Relaxed crystal structures

Hf2Fe17 (P63/mmc), relaxed in r2SCAN:
{"group": "P6_3/mmc", "cell": {"a": 8.367, "c": 8.169}, "sites": [["Hf", "2b", 0, 0, 0.25], ["Hf", "2d", "1/3", "2/3", 0.75], ["Fe", "4f", "1/3", "2/3", 0.1051], ["Fe", "6g", 0.5, 0, 0], ["Fe", "12j", 0.3285, 0.9654, 0.25], ["Fe", "12k", 0.1647, 0.3294, 0.9828]]}

Fe9P (P63/mmc), relaxed in r2SCAN:
{"group": "P6_3/mmc", "cell": {"a": 4.033, "c": 16.563}, "sites": [["Fe", "4f", "1/3", "2/3", 0.0252], ["Fe", "4e", 0, 0, 0.076], ["Fe", "4f", "2/3", "1/3", 0.1204], ["Fe", "4f", "1/3", "2/3", 0.1755], ["Fe", "2b", 0, 0, 0.25], ["P", "2d", "2/3", "1/3", 0.25]]}

Fe8CoP (P63/mmc), relaxed in r2SCAN:
{"group": "P6_3/mmc", "cell": {"a": 4.016, "c": 16.661}, "sites": [["Fe", "4f", "1/3", "2/3", 0.0255], ["Fe", "4e", 0, 0, 0.0754], ["Fe", "4f", "2/3", "1/3", 0.1203], ["Fe", "4f", "1/3", "2/3", 0.1753], ["Co", "2b", 0, 0, 0.25], ["P", "2d", "2/3", "1/3", 0.25]]}

Fe9B (P63/mmc), relaxed in r2SCAN:
{"group": "P6_3/mmc", "cell": {"a": 3.951, "c": 16.269}, "sites": [["Fe", "4f", "1/3", "2/3", 0.025], ["Fe", "4e", 0, 0, 0.0785], ["Fe", "4f", "2/3", "1/3", 0.1277], ["Fe", "4f", "1/3", "2/3", 0.1783], ["Fe", "2b", 0, 0, 0.25], ["B", "2d", "2/3", "1/3", 0.25]]}

Fe8Ni (P63/mmc), relaxed in r2SCAN:
{"group": "P6_3/mmc", "cell": {"a": 4.034, "c": 30.296}, "sites": [["Fe", "2a", 0, 0, 0], ["Fe", "4f", "1/3", "2/3", 0.0273], ["Fe", "4f", "2/3", "1/3", 0.0543], ["Fe", "4e", 0, 0, 0.0821], ["Fe", "4f", "1/3", "2/3", 0.1097], ["Fe", "4f", "2/3", "1/3", 0.1349], ["Fe", "4e", 0, 0, 0.1647], ["Ni", "4f", "1/3", "2/3", 0.1911], ["Fe", "4f", "2/3", "1/3", 0.2129], ["Fe", "2b", 0, 0, 0.25]]}

Fe4N (P63/mmc), relaxed in r2SCAN:
{"group": "P6_3/mmc", "cell": {"a": 5.304, "c": 13.673}, "sites": [["Fe", "2b", 0, 0, 0.25], ["Fe", "4f", "1/3", "2/3", 0.0808], ["Fe", "6h", 0.4919, -0.0162, 0.25], ["Fe", "12k", 0.834, 0.668, 0.0831], ["N", "2a", 0, 0, 0], ["N", "4f", "1/3", "2/3", 0.8418]]}

MnFe8P (P63/mmc), relaxed in r2SCAN:
{"group": "P6_3/mmc", "cell": {"a": 4.04, "c": 16.647}, "sites": [["Fe", "4f", "1/3", "2/3", 0.0248], ["Fe", "4e", 0, 0, 0.0754], ["Fe", "4f", "2/3", "1/3", 0.1203], ["Fe", "4f", "1/3", "2/3", 0.1756], ["Mn", "2b", 0, 0, 0.25], ["P", "2d", "2/3", "1/3", 0.25]]}

Fe9Si (P63/mmc), relaxed in r2SCAN:
{"group": "P6_3/mmc", "cell": {"a": 4.04, "c": 16.658}, "sites": [["Fe", "4f", "1/3", "2/3", 0.0258], ["Fe", "4e", 0, 0, 0.0759], ["Fe", "4f", "2/3", "1/3", 0.1176], ["Fe", "4f", "1/3", "2/3", 0.1759], ["Fe", "2b", 0, 0, 0.25], ["Si", "2d", "2/3", "1/3", 0.25]]}

Fe8P (P63/mmc), relaxed in r2SCAN:
{"group": "P6_3/mmc", "cell": {"a": 4.039, "c": 14.889}, "sites": [["Fe", "2a", 0, 0, 0], ["Fe", "4f", "1/3", "2/3", 0.0568], ["Fe", "4f", "2/3", "1/3", 0.1055], ["Fe", "4e", 0, 0, 0.167], ["Fe", "2c", "1/3", "2/3", 0.25], ["P", "2d", "2/3", "1/3", 0.25]]}

Zr2Fe17 (P63/mmc), relaxed in r2SCAN:
{"group": "P6_3/mmc", "cell": {"a": 8.404, "c": 8.189}, "sites": [["Zr", "2b", 0, 0, 0.25], ["Zr", "2d", "1/3", "2/3", 0.75], ["Fe", "4f", "1/3", "2/3", 0.1053], ["Fe", "6g", 0.5, 0, 0], ["Fe", "12j", 0.3288, 0.9639, 0.25], ["Fe", "12k", 0.165, 0.33, 0.9831]]}
